Relaxed structures from a DFT study of gaseous Mo(OAc)3; name: tris(acetato)molybdenum

They can include metastable forms and fragments. An ion may have rearranged or come apart. Learned potentials proposed many of the starting structures.

The neutral form of Mo(OAc)3 (6 C, 9 H, 1 Mo and 6 O atoms, quartet), relaxed in ωB97X-D3(BJ):
22
pbc="F F F"
Mo -0.005 0.03 0.018
O 1.951 -0.743 0.387
C 2.456 0.418 0.238
C 3.934 0.641 0.32
O 1.654 1.376 -0.017
H 4.352 0.536 -0.694
H 4.399 -0.112 0.968
H 4.145 1.658 0.677
O -0.158 0.208 -2.104
C -1.232 0.885 -1.986
C -1.992 1.357 -3.187
O -1.649 1.116 -0.803
H -2.546 2.274 -2.949
H -1.31 1.513 -4.032
H -2.716 0.574 -3.461
O -0.476 -0.255 2.081
C -1.237 -1.236 1.789
C -1.94 -2.02 2.852
O -1.349 -1.54 0.555
H -2.863 -2.461 2.454
H -1.272 -2.837 3.171
H -2.147 -1.382 3.721

The cation of Mo(OAc)3 (6 C, 9 H, 1 Mo and 6 O atoms, charge +1, triplet), relaxed in ωB97X-D3(BJ):
22
pbc="F F F"
Mo -0.245 -0.037 0.032
O 1.064 -0.12 -1.647
C 1.222 -1.353 -1.438
C 2.052 -2.269 -2.252
O 0.562 -1.783 -0.388
H 2.548 -1.718 -3.06
H 1.405 -3.059 -2.666
H 2.791 -2.757 -1.598
O 1.422 0.255 1.326
C 1.352 1.495 1.111
C 2.242 2.525 1.691
O 0.393 1.812 0.274
H 1.633 3.34 2.11
H 2.851 2.951 0.877
H 2.891 2.082 2.455
O -1.821 -0.253 1.328
C -2.661 -0.184 0.352
C -4.126 -0.238 0.542
O -2.112 -0.032 -0.808
H -4.604 -0.7 -0.331
H -4.373 -0.761 1.475
H -4.484 0.804 0.615

The anion of Mo(OAc)3 (6 C, 9 H, 1 Mo and 6 O atoms, charge -1, quintet), relaxed in ωB97X-D3(BJ):
22
pbc="F F F"
Mo -0.242 -0.181 0.362
O 2.513 -1.243 -0.205
C 2.605 -0.014 -0.112
C 3.948 0.686 -0.298
O 1.62 0.781 0.14
H 3.885 1.369 -1.16
H 4.75 -0.047 -0.462
H 4.172 1.298 0.589
O -0.652 0.125 -1.683
C -1.311 1.204 -1.943
C -1.57 1.441 -3.427
O -1.711 2.008 -1.094
H -2.201 2.329 -3.576
H -0.608 1.581 -3.944
H -2.054 0.556 -3.868
O -2.026 -1.255 1.175
C -1.49 -1.297 2.324
C -2.197 -1.998 3.462
O -0.348 -0.779 2.512
H -1.895 -3.058 3.458
H -1.901 -1.558 4.425
H -3.286 -1.947 3.326
